Relaxed structures from a DFT study of an O vacancy near the interface of amorphous Al2O3 on β-Ga2O3(-201)

They can include metastable forms and reference structures, such as a clean host or a free molecule. Learned potentials proposed many of the starting structures, and made any amorphous part.

A reaction's end (Al48Ga60HO161, charge +1), relaxed in r2SCAN:
270
Lattice="10.5862 0 0 0.3246 10.5813 0 0 0 25.3893" pbc="T T T"
Al 0.466 9.939 0.04
Ga 5.967 8.686 0.128
Ga 3.681 6.658 0.229
Ga 7.834 0.148 0.435
Ga 9.882 2.256 0.36
Ga 1.698 4.232 0.46
O 3.386 4.855 0.829
O 5.45 6.944 0.787
O 7.606 9.076 1.036
O 0.987 2.671 1.097
O 0.408 5.517 1.08
O 4.763 9.952 1.107
O 9.593 0.473 1.19
O 3.885 1.914 1.24
O 6.211 4.02 1.156
O 8.394 6.137 1.167
O 6.65 1.434 1.265
O 2.611 7.694 1.288
O 10.491 8.494 1.316
O 1.85 10.431 1.321
O 8.818 3.389 1.415
Ga 6.46 5.884 2.023
Ga 4.345 3.76 2.094
Ga 2.08 1.599 2.239
Ga 8.693 8.024 2.189
Ga 3.216 9.275 2.17
Ga 1.043 7.185 2.252
Ga 5.071 0.79 2.419
Ga 7.273 2.898 2.482
Ga 9.384 4.947 2.486
Ga 10.845 10.11 2.639
O 4.945 5.308 3.133
O 2.768 3.208 3.17
O 7.124 7.359 3.159
O 3.32 0.384 3.301
O 5.508 2.525 3.335
O 9.898 6.714 3.264
O 7.667 4.637 3.36
O 2.076 6.029 3.434
O 4.289 8.187 3.423
O 1.493 8.83 3.413
O 0.632 1.074 3.498
O 9.261 9.445 3.462
O 6.457 10.255 3.513
O 8.326 1.765 3.603
O 10.524 3.929 3.578
Ga 3.788 6.494 3.958
Ga 5.99 8.534 4.016
Ga 1.663 4.356 4.073
Ga 7.796 0.101 4.158
Ga 10.011 2.263 4.152
Ga 9.756 6.882 5.133
Ga 3.196 0.521 5.156
Ga 5.38 2.648 5.192
Ga 7.561 4.768 5.207
Ga 1.386 8.952 5.252
O 4.895 0.961 5.724
O 9.264 5.209 5.736
O 7.074 3.083 5.76
O 0.849 7.279 5.751
O 3.069 9.435 5.761
O 4.225 3.841 5.941
O 1.494 4.487 5.939
O 6.41 5.962 5.946
O 3.667 6.606 5.869
O 5.865 8.711 5.901
O 7.689 0.259 6.001
O 2.064 1.714 5.967
O 9.872 2.388 6.002
O 8.611 8.055 5.951
O 10.797 10.164 5.987
Ga 4.853 5.383 6.937
Ga 4.102 8.351 6.94
Ga 0.507 1.132 6.983
Ga 8.109 2.024 7.013
Ga 2.681 3.251 6.969
Ga 10.292 4.141 6.984
Ga 1.902 6.232 6.956
Ga 7.055 7.489 6.953
Ga 9.236 9.587 6.984
Ga 6.257 10.481 6.971
O 9.32 0.773 8.008
O 6.551 1.439 8.014
O 0.921 2.898 7.994
O 8.736 3.567 8.022
O 3.107 5.022 7.985
O 0.354 5.654 8.014
O 5.281 7.124 7.974
O 2.532 7.776 7.966
O 7.463 9.227 7.991
O 4.723 9.887 7.988
O 1.539 0.068 8.229
O 3.717 2.194 8.213
O 5.887 4.325 8.214
O 8.082 6.43 8.221
O 10.267 8.528 8.231
Ga 3.243 0.503 8.756
Ga 5.403 2.645 8.774
Ga 7.577 4.762 8.787
Ga 9.78 6.847 8.785
Ga 1.384 8.96 8.769
Ga 0.792 3.041 9.843
Ga 2.972 5.155 9.845
Ga 5.167 7.257 9.832
Ga 7.351 9.356 9.844
Ga 9.201 0.901 9.856
O 0.302 1.364 10.426
O 2.485 3.477 10.418
O 4.66 5.594 10.435
O 6.853 7.686 10.435
O 9.03 9.809 10.438
O 3.128 0.639 10.623
O 8.043 2.098 10.638
O 5.29 2.768 10.644
O 10.22 4.233 10.632
O 4.002 8.441 10.611
O 1.249 9.095 10.637
O 6.194 10.557 10.624
O 7.469 4.888 10.662
O 1.823 6.343 10.661
O 9.661 6.988 10.659
Ga 1.352 0.275 11.619
Ga 6.482 1.517 11.629
Ga 3.539 2.406 11.646
Ga 8.67 3.649 11.631
Ga 4.639 9.974 11.616
Ga 5.69 4.529 11.671
Ga 0.256 5.768 11.668
Ga 7.887 6.623 11.693
Ga 2.456 7.874 11.652
Ga 10.084 8.736 11.665
O 1.999 1.798 12.642
O 4.742 1.171 12.713
O 6.91 3.287 12.703
O 4.137 3.951 12.677
O 6.33 6.043 12.713
O 8.532 8.153 12.685
O 2.872 9.611 12.658
O 10.7 10.29 12.652
O 9.11 5.41 12.764
O 0.677 7.544 12.784
O 5.668 8.901 12.848
O 7.506 0.457 12.876
O 9.698 2.597 12.857
O 1.286 4.693 12.856
O 3.46 6.854 12.948
Ga 0.83 3.001 13.345
Ga 9.213 0.912 13.367
Ga 2.963 5.156 13.436
Ga 7.36 9.34 13.384
Ga 5.165 7.246 13.468
Al 2.777 9.735 14.42
Al 4.665 1.207 14.505
Al 6.824 3.401 14.461
Al 9.126 5.502 14.568
Al 0.543 7.664 14.591
O 4.436 10.153 14.935
O 6.297 1.771 15.028
O 8.5 3.883 15.049
O 1.288 0.253 15.148
O 10.748 5.997 15.113
O 9.064 1.032 15.226
O 0.786 2.907 15.188
O 2.141 8.252 15.155
O 5.676 4.532 15.281
O 2.871 5.072 15.25
O 5.322 7.348 15.323
O 7.267 9.448 15.251
O 3.544 2.318 15.351
O 7.999 6.636 15.363
O 9.956 8.773 15.428
Al 1.906 1.706 15.987
Al 6.419 6.082 16.03
Al 7.234 0.555 16.054
Al 4.024 3.92 16.097
Al 9.83 2.741 16.199
Al 5.523 9.021 16.155
Al 10.488 10.379 16.192
H 7.935 3.366 16.388
Al 1.359 5.203 16.441
Al 8.455 8.178 16.396
O 5.622 0.101 17.032
Al 2.32 8.334 16.96
O 0.115 1.398 17.134
O 7.981 2.635 17.069
O 10.505 4.187 17.169
O 3.938 9.039 17.249
O 1.502 6.81 17.338
O 6.734 8.024 17.323
O 8.665 10.384 17.284
O 2.618 4.184 17.405
O 2.614 1.036 17.54
O 6.959 5.205 17.522
O 1.022 9.49 17.456
O 5.013 3.52 17.692
O 9.316 7.223 17.73
Al 4.085 0.117 17.913
Al 6.761 3.451 18.186
Al 1.085 0.453 18.299
Al 8.321 5.886 18.449
Al 3.717 4.123 18.744
Al 0.355 7.452 18.719
Al 7.75 0.466 18.902
Al 10.152 4.201 18.929
O 6.604 1.893 19.123
Al 6.622 8.212 19.116
O 4.129 5.569 19.648
O 0.263 5.788 19.575
O 2.11 7.968 19.606
O 4.365 0.432 19.656
O 7.486 6.774 19.743
O 4.918 8.33 19.696
O 7.522 9.576 19.738
O 9.1 0.686 19.936
O 0.404 2.923 19.866
O 10.299 8.603 19.943
O 1.143 0.209 19.966
O 3.432 2.928 20.005
Al 3.584 7.187 20.114
Al 5.16 2.053 20.271
Al 1.883 3.086 20.836
Al 4.419 9.697 20.797
Al 10.495 1.294 20.92
O 5.806 3.723 20.878
Al 1.229 9.133 20.873
Al 9.059 9.585 20.919
Al 5.024 5.305 21.319
Al 0.355 5.84 21.328
Al 7.993 6.491 21.423
O 1.668 4.664 21.706
O 9.26 5.241 21.835
O 4.091 6.865 21.789
O 2.92 9.441 21.769
O 10.599 10.245 21.941
O 5.407 1.479 21.956
O 1.539 1.835 21.967
O 0.928 7.348 22.014
O 8.653 8.024 21.953
O 6.403 6.225 22.081
O 5.554 9.311 22.078
O 9.478 2.21 22.248
O 8.14 10.546 22.333
O 4.301 4.388 22.728
Al 6.155 0.066 22.755
Al 5.618 3.13 22.753
Al 5.486 7.639 22.835
Al 8.902 3.741 22.907
Al 9.255 0.65 23.238
Al 2.669 4.749 23.19
O 7.194 3.702 23.47
Al 3.107 9.415 23.566
Al 1.732 1.721 23.689
Al 8.631 8.283 23.707
Al 0.996 7.373 23.751
O 6.918 7.956 24
O 3.055 0.538 24.101
O 2.079 3.401 24.17
O 2.216 6.134 24.22
O 4.271 8.161 24.186
O 9.88 7.036 24.251
O 1.532 8.959 24.273
O 0.233 1.032 24.372
O 5.277 2.416 24.397
O 9.756 4.147 24.417
O 9.414 9.727 24.417
O 6.187 10.495 24.503
O 8.256 1.672 24.685
Al 4.487 0.976 25.149
Al 6.821 2.881 25.147
Al 9.593 5.655 25.31

A reaction's end (Al48Ga60HO161, charge +1), relaxed in r2SCAN:
270
Lattice="10.5862 0 0 0.3246 10.5813 0 0 0 25.3893" pbc="T T T"
Al 0.454 9.939 0.026
Ga 5.967 8.682 0.117
Ga 3.674 6.662 0.219
Ga 7.82 0.148 0.414
Ga 9.873 2.252 0.356
Ga 1.686 4.238 0.459
O 3.375 4.862 0.824
O 5.444 6.945 0.778
O 7.602 9.077 1.027
O 0.98 2.671 1.089
O 0.398 5.524 1.074
O 4.765 9.956 1.102
O 9.582 0.469 1.178
O 3.882 1.917 1.241
O 6.202 4.026 1.162
O 8.389 6.141 1.16
O 6.648 1.437 1.262
O 2.606 7.7 1.28
O 10.485 8.496 1.304
O 1.844 10.434 1.314
O 8.804 3.39 1.401
Ga 6.452 5.888 2.019
Ga 4.339 3.764 2.089
Ga 2.076 1.602 2.235
Ga 1.038 7.19 2.244
Ga 8.687 8.027 2.181
Ga 3.213 9.279 2.162
Ga 5.069 0.793 2.42
Ga 7.267 2.899 2.483
Ga 9.379 4.95 2.474
Ga 10.84 10.113 2.629
O 4.938 5.311 3.131
O 2.761 3.213 3.165
O 7.118 7.361 3.153
O 3.317 0.386 3.299
O 5.505 2.526 3.338
O 9.894 6.718 3.258
O 7.667 4.638 3.359
O 2.071 6.034 3.43
O 4.284 8.19 3.419
O 1.487 8.832 3.406
O 0.627 1.077 3.491
O 9.257 9.447 3.454
O 6.453 10.256 3.514
O 8.325 1.768 3.602
O 10.519 3.932 3.568
Ga 3.783 6.497 3.957
Ga 5.985 8.535 4.014
Ga 10.009 2.267 4.15
Ga 1.657 4.361 4.07
Ga 7.794 0.102 4.155
Ga 9.757 6.882 5.128
Ga 3.196 0.519 5.154
Ga 5.381 2.647 5.195
Ga 7.564 4.769 5.206
Ga 1.384 8.953 5.245
O 4.894 0.96 5.726
O 9.267 5.21 5.734
O 0.85 7.28 5.748
O 7.075 3.085 5.76
O 3.067 9.432 5.758
O 4.227 3.839 5.947
O 1.496 4.487 5.938
O 6.412 5.959 5.949
O 3.667 6.604 5.87
O 8.61 8.055 5.946
O 5.861 8.707 5.902
O 7.686 0.261 5.999
O 2.067 1.714 5.967
O 9.875 2.392 6
O 10.796 10.165 5.979
Ga 4.855 5.381 6.94
Ga 4.102 8.348 6.941
Ga 0.507 1.133 6.978
Ga 8.107 2.027 7.013
Ga 2.683 3.25 6.971
Ga 10.294 4.142 6.985
Ga 1.904 6.231 6.954
Ga 7.056 7.488 6.951
Ga 9.236 9.587 6.976
Ga 6.255 10.483 6.974
O 9.32 0.774 7.999
O 6.548 1.444 8.018
O 0.927 2.9 7.998
O 8.739 3.568 8.022
O 3.109 5.02 7.993
O 0.357 5.655 8.013
O 5.28 7.118 7.981
O 2.533 7.773 7.965
O 7.462 9.227 7.986
O 4.72 9.886 7.99
O 1.54 0.067 8.221
O 3.718 2.197 8.223
O 5.888 4.327 8.225
O 8.084 6.429 8.218
O 10.268 8.529 8.224
Ga 3.241 0.505 8.756
Ga 5.402 2.65 8.79
Ga 7.58 4.762 8.792
Ga 9.782 6.848 8.781
Ga 1.385 8.959 8.763
Ga 9.204 0.901 9.846
Ga 0.805 3.035 9.85
Ga 5.179 7.235 9.842
Ga 7.352 9.352 9.839
Ga 2.983 5.147 9.853
O 0.307 1.356 10.415
O 2.495 3.473 10.441
O 6.863 7.681 10.431
O 9.034 9.809 10.425
O 4.666 5.579 10.464
O 3.122 0.63 10.623
O 8.043 2.099 10.622
O 10.24 4.229 10.643
O 4.01 8.409 10.634
O 1.261 9.084 10.627
O 6.189 10.556 10.607
O 5.283 2.78 10.669
O 7.483 4.888 10.666
O 1.839 6.325 10.684
O 9.675 6.985 10.654
Ga 1.358 0.27 11.608
Ga 6.487 1.512 11.617
Ga 8.678 3.645 11.626
Ga 10.09 8.729 11.641
Ga 4.644 9.962 11.607
Ga 3.532 2.408 11.675
Ga 5.696 4.522 11.711
Ga 0.267 5.759 11.681
Ga 7.9 6.621 11.693
Ga 2.46 7.859 11.67
O 10.713 10.272 12.633
O 4.737 1.155 12.69
O 1.987 1.798 12.654
O 6.939 3.282 12.705
O 6.339 6.049 12.707
O 8.541 8.158 12.674
O 2.879 9.606 12.654
O 9.711 2.572 12.831
O 4.139 3.948 12.767
O 9.132 5.417 12.764
O 0.697 7.544 12.768
O 5.673 8.893 12.847
O 7.503 0.448 12.855
O 1.295 4.684 12.904
O 3.452 6.832 13.019
Ga 9.218 0.887 13.332
Ga 0.814 2.989 13.395
Ga 7.366 9.334 13.396
Ga 2.942 5.152 13.522
Ga 5.179 7.239 13.482
Al 2.785 9.756 14.41
Al 4.677 1.176 14.47
Al 6.951 3.37 14.475
Al 9.157 5.498 14.576
Al 0.562 7.696 14.566
O 4.446 10.145 14.934
O 6.273 1.784 14.998
O 8.575 3.864 15.02
O 1.282 0.271 15.126
O 0.21 6.02 15.073
O 2.162 8.271 15.141
O 9.065 0.998 15.18
O 0.746 2.967 15.245
O 5.799 4.55 15.229
O 3.534 2.3 15.288
O 5.346 7.334 15.333
O 7.255 9.473 15.251
O 2.887 4.972 15.427
O 8.063 6.657 15.375
O 9.989 8.785 15.391
Al 4.236 3.861 15.827
Al 1.848 1.726 15.975
Al 7.303 0.643 16.073
Al 6.511 6.142 16.089
Al 5.551 9.036 16.147
Al 9.592 2.776 16.208
Al 10.486 10.389 16.174
Al 1.262 5.253 16.424
Al 8.503 8.273 16.429
Al 2.335 8.371 16.943
O 7.892 2.284 17.029
O 5.654 0.107 17.059
O 0.087 1.438 17.123
O 10.236 4.329 17.101
O 3.953 9.063 17.246
O 8.712 10.213 17.224
O 1.491 6.863 17.301
O 6.741 7.945 17.304
O 1.039 9.523 17.443
O 2.613 1.08 17.519
O 4.801 3.634 17.527
O 7.078 5.077 17.502
O 9.364 7.214 17.709
Al 4.089 0.14 17.913
Al 6.659 3.311 17.858
O 2.002 4.3 17.93
Al 1.073 0.495 18.285
Al 8.468 5.814 18.402
Al 0.294 4.208 18.737
Al 3.572 4.172 18.717
Al 0.377 7.514 18.699
Al 7.74 0.539 18.795
O 6.483 1.967 19.06
H 8.877 4.388 19.145
Al 6.671 8.18 19.101
O 0.234 5.835 19.547
O 4.135 5.57 19.622
O 2.124 7.986 19.588
O 4.343 0.441 19.659
O 7.579 6.724 19.679
O 4.96 8.313 19.692
O 7.53 9.607 19.66
O 1.135 0.226 19.949
O 9.071 0.742 19.88
O 0.516 2.883 19.862
O 10.305 8.644 19.919
O 3.473 2.946 19.991
Al 3.599 7.194 20.095
Al 5.152 2.095 20.295
Al 4.431 9.695 20.781
Al 10.482 1.315 20.889
Al 1.956 3.042 20.887
Al 1.231 9.161 20.856
Al 9.039 9.628 20.865
O 5.809 3.727 20.961
Al 5.018 5.304 21.319
Al 0.337 5.829 21.309
Al 8 6.501 21.39
O 1.668 4.655 21.684
O 9.252 5.25 21.822
O 4.079 6.867 21.775
O 2.921 9.445 21.755
O 8.636 8.05 21.912
O 10.58 10.274 21.904
O 5.384 1.485 21.968
O 1.57 1.803 21.993
O 6.402 6.258 22.03
O 0.912 7.34 21.99
O 5.555 9.318 22.072
O 9.488 2.231 22.229
O 8.13 10.575 22.299
Al 6.15 0.08 22.747
Al 5.613 3.149 22.768
O 4.286 4.415 22.754
Al 5.482 7.646 22.818
Al 8.896 3.756 22.9
Al 9.249 0.664 23.216
Al 2.651 4.765 23.191
O 7.195 3.723 23.489
Al 3.105 9.421 23.554
Al 1.737 1.72 23.715
Al 0.982 7.382 23.727
Al 8.622 8.291 23.671
O 6.915 7.953 23.984
O 3.059 0.535 24.115
O 2.065 3.412 24.168
O 2.198 6.148 24.214
O 9.867 7.047 24.229
O 4.268 8.164 24.173
O 1.522 8.967 24.25
O 0.226 1.032 24.367
O 5.28 2.422 24.407
O 9.758 4.162 24.405
O 9.403 9.734 24.39
O 6.2 10.498 24.5
O 8.254 1.677 24.672
Al 4.496 0.976 25.153
Al 6.827 2.893 25.152
Al 9.586 5.669 25.297

A reaction's end (Al48Ga60HO161, charge +1), relaxed in r2SCAN:
270
Lattice="10.5862 0 0 0.3246 10.5813 0 0 0 25.3893" pbc="T T T"
Al 0.463 9.975 0.043
Ga 5.971 8.699 0.119
Ga 3.687 6.669 0.24
Ga 7.826 0.165 0.422
Ga 9.882 2.267 0.366
Ga 1.693 4.248 0.475
O 3.385 4.868 0.833
O 5.455 6.957 0.781
O 7.608 9.091 1.028
O 0.983 2.686 1.103
O 0.407 5.538 1.078
O 4.766 9.967 1.102
O 9.588 0.487 1.186
O 3.888 1.93 1.245
O 6.209 4.038 1.164
O 8.394 6.155 1.165
O 6.651 1.449 1.262
O 2.609 7.71 1.285
O 10.491 8.511 1.311
O 1.849 10.452 1.327
O 8.806 3.407 1.397
Ga 6.458 5.897 2.025
Ga 4.346 3.77 2.098
Ga 2.08 1.611 2.244
Ga 8.691 8.038 2.185
Ga 3.218 9.29 2.169
Ga 1.041 7.202 2.256
Ga 5.071 0.8 2.421
Ga 7.271 2.909 2.485
Ga 9.38 4.961 2.482
Ga 10.844 10.121 2.641
O 4.943 5.32 3.132
O 2.765 3.22 3.169
O 7.123 7.37 3.154
O 3.32 0.392 3.301
O 5.508 2.532 3.338
O 9.897 6.725 3.263
O 7.67 4.645 3.361
O 2.076 6.038 3.429
O 4.288 8.194 3.418
O 1.49 8.838 3.412
O 0.63 1.085 3.499
O 9.258 9.455 3.457
O 6.457 10.261 3.51
O 8.328 1.774 3.597
O 10.521 3.937 3.568
Ga 3.786 6.503 3.961
Ga 5.988 8.541 4.016
Ga 1.659 4.366 4.074
Ga 7.794 0.11 4.156
Ga 10.01 2.273 4.154
Ga 9.755 6.879 5.134
Ga 3.195 0.516 5.159
Ga 5.379 2.644 5.197
Ga 7.561 4.764 5.211
Ga 1.384 8.949 5.253
O 4.896 0.955 5.722
O 9.266 5.204 5.733
O 0.85 7.274 5.746
O 7.075 3.078 5.756
O 3.069 9.428 5.756
O 4.222 3.836 5.94
O 1.492 4.483 5.938
O 6.408 5.957 5.944
O 3.666 6.601 5.868
O 8.607 8.05 5.948
O 5.863 8.705 5.9
O 7.686 0.255 5.998
O 2.062 1.709 5.966
O 9.87 2.386 6.001
O 10.793 10.16 5.983
Ga 4.852 5.375 6.939
Ga 4.1 8.342 6.941
Ga 0.504 1.127 6.982
Ga 8.105 2.019 7.014
Ga 2.679 3.244 6.97
Ga 10.289 4.135 6.988
Ga 1.899 6.224 6.956
Ga 7.052 7.481 6.954
Ga 9.232 9.581 6.982
Ga 6.255 10.474 6.972
O 9.315 0.765 8.004
O 6.548 1.432 8.012
O 0.918 2.89 7.993
O 8.733 3.56 8.021
O 3.105 5.011 7.985
O 0.351 5.648 8.011
O 5.278 7.112 7.975
O 2.529 7.767 7.96
O 7.459 9.217 7.99
O 4.719 9.879 7.983
O 1.537 0.057 8.221
O 3.717 2.183 8.21
O 5.886 4.313 8.213
O 8.079 6.417 8.218
O 10.264 8.517 8.224
Ga 3.239 0.494 8.753
Ga 5.401 2.635 8.78
Ga 7.574 4.751 8.795
Ga 9.775 6.838 8.784
Ga 1.38 8.949 8.763
Ga 0.783 3.021 9.845
Ga 2.974 5.128 9.846
Ga 5.168 7.228 9.837
Ga 7.344 9.335 9.847
Ga 9.19 0.885 9.854
O 0.296 1.339 10.414
O 2.48 3.45 10.415
O 4.662 5.565 10.44
O 6.853 7.662 10.434
O 9.027 9.789 10.43
O 3.12 0.614 10.618
O 8.028 2.08 10.633
O 5.284 2.749 10.649
O 10.205 4.213 10.624
O 3.999 8.415 10.604
O 1.25 9.068 10.627
O 6.183 10.537 10.617
O 7.463 4.869 10.668
O 1.822 6.312 10.658
O 9.658 6.968 10.656
Ga 1.35 0.248 11.606
Ga 6.469 1.498 11.632
Ga 3.527 2.38 11.649
Ga 8.656 3.629 11.638
Ga 2.455 7.845 11.642
Ga 4.635 9.948 11.612
Ga 5.687 4.502 11.693
Ga 0.248 5.739 11.664
Ga 7.882 6.6 11.703
Ga 10.079 8.706 11.655
O 1.987 1.767 12.638
O 10.704 10.253 12.633
O 4.728 1.143 12.708
O 6.907 3.264 12.724
O 4.125 3.923 12.681
O 6.325 6.022 12.717
O 8.526 8.136 12.678
O 2.872 9.584 12.652
O 9.693 2.556 12.825
O 1.272 4.655 12.848
O 9.108 5.387 12.772
O 0.68 7.504 12.77
O 5.658 8.872 12.847
O 7.492 0.426 12.858
O 3.458 6.824 12.942
Ga 9.204 0.871 13.318
Ga 0.814 2.965 13.352
Ga 2.945 5.131 13.419
Ga 7.349 9.315 13.389
Ga 5.16 7.218 13.477
Al 2.788 9.703 14.412
Al 4.649 1.187 14.501
Al 6.855 3.363 14.504
Al 9.129 5.448 14.587
Al 0.558 7.613 14.572
O 4.44 10.13 14.944
O 6.273 1.743 15.03
O 8.518 3.823 15.051
O 10.758 5.953 15.121
O 2.168 8.201 15.129
O 1.276 0.177 15.167
O 9.065 0.96 15.174
O 0.708 2.833 15.178
O 2.842 5.042 15.236
O 7.257 9.437 15.248
O 3.49 2.28 15.332
O 5.677 4.506 15.279
O 5.338 7.314 15.33
O 8.026 6.604 15.39
O 9.987 8.726 15.381
Al 1.837 1.667 15.995
Al 6.448 6.039 16.025
Al 7.298 0.591 16.072
Al 9.624 2.664 16.111
Al 3.977 3.884 16.05
Al 5.555 9.002 16.15
Al 10.492 10.318 16.155
Al 1.328 5.172 16.44
Al 8.477 8.253 16.415
Al 2.378 8.273 16.914
O 5.663 0.068 17.075
O 0.096 1.321 17.122
O 7.972 2.224 17.094
O 10.423 4.103 17.122
O 3.966 9.005 17.243
O 8.724 10.168 17.214
O 1.535 6.78 17.343
O 6.749 7.96 17.327
O 2.562 4.154 17.403
O 2.598 0.973 17.526
O 7.047 5.057 17.494
O 1.022 9.367 17.494
O 4.952 3.49 17.604
O 9.363 7.243 17.721
Al 4.096 0.096 17.919
Al 6.71 3.254 17.879
Al 1.076 0.384 18.29
Al 8.329 5.915 18.363
Al 0.405 7.665 18.642
Al 3.708 4.133 18.708
Al 7.782 0.546 18.785
Al 10.009 3.845 18.788
O 6.553 1.936 19.119
Al 6.655 8.246 19.106
H 9.974 5.626 19.475
O 4.144 5.579 19.616
O 2.138 8.015 19.624
O 4.35 0.454 19.66
O 0.32 6.012 19.659
O 7.521 6.77 19.702
O 4.952 8.356 19.694
O 7.556 9.636 19.676
O 9.111 0.772 19.872
O 0.431 2.911 19.861
O 10.315 8.698 19.939
O 1.156 0.227 19.968
O 3.439 2.965 19.999
Al 3.614 7.208 20.084
Al 5.163 2.087 20.289
Al 1.901 3.118 20.842
Al 4.423 9.723 20.799
Al 10.511 1.308 20.916
O 5.797 3.736 20.95
Al 1.243 9.166 20.903
Al 9.049 9.655 20.879
Al 5.024 5.321 21.322
Al 0.38 5.91 21.428
Al 7.996 6.531 21.401
O 1.671 4.701 21.715
O 9.275 5.286 21.822
O 4.095 6.888 21.767
O 2.929 9.483 21.789
O 8.654 8.067 21.924
O 10.59 10.301 21.931
O 5.384 1.497 21.973
O 1.549 1.87 21.97
O 6.41 6.261 22.053
O 0.945 7.43 22.061
O 5.568 9.331 22.07
O 9.482 2.251 22.233
O 7.814 0.013 22.306
Al 6.156 0.094 22.749
Al 5.616 3.161 22.765
O 4.303 4.439 22.765
Al 5.489 7.663 22.823
Al 8.902 3.775 22.906
Al 9.248 0.691 23.231
Al 2.672 4.778 23.212
O 7.201 3.738 23.483
Al 3.122 9.451 23.58
Al 1.738 1.749 23.694
Al 8.636 8.311 23.684
Al 1.009 7.425 23.8
O 6.927 7.974 23.987
O 3.064 0.573 24.111
O 2.073 3.429 24.178
O 2.217 6.167 24.232
O 9.884 7.067 24.246
O 4.282 8.185 24.18
O 1.547 9.009 24.295
O 0.233 1.064 24.37
O 5.288 2.444 24.408
O 9.766 4.188 24.402
O 9.414 9.756 24.4
O 6.2 10.517 24.5
O 8.261 1.694 24.677
Al 4.502 1.002 25.154
Al 6.834 2.913 25.153
Al 9.593 5.684 25.307
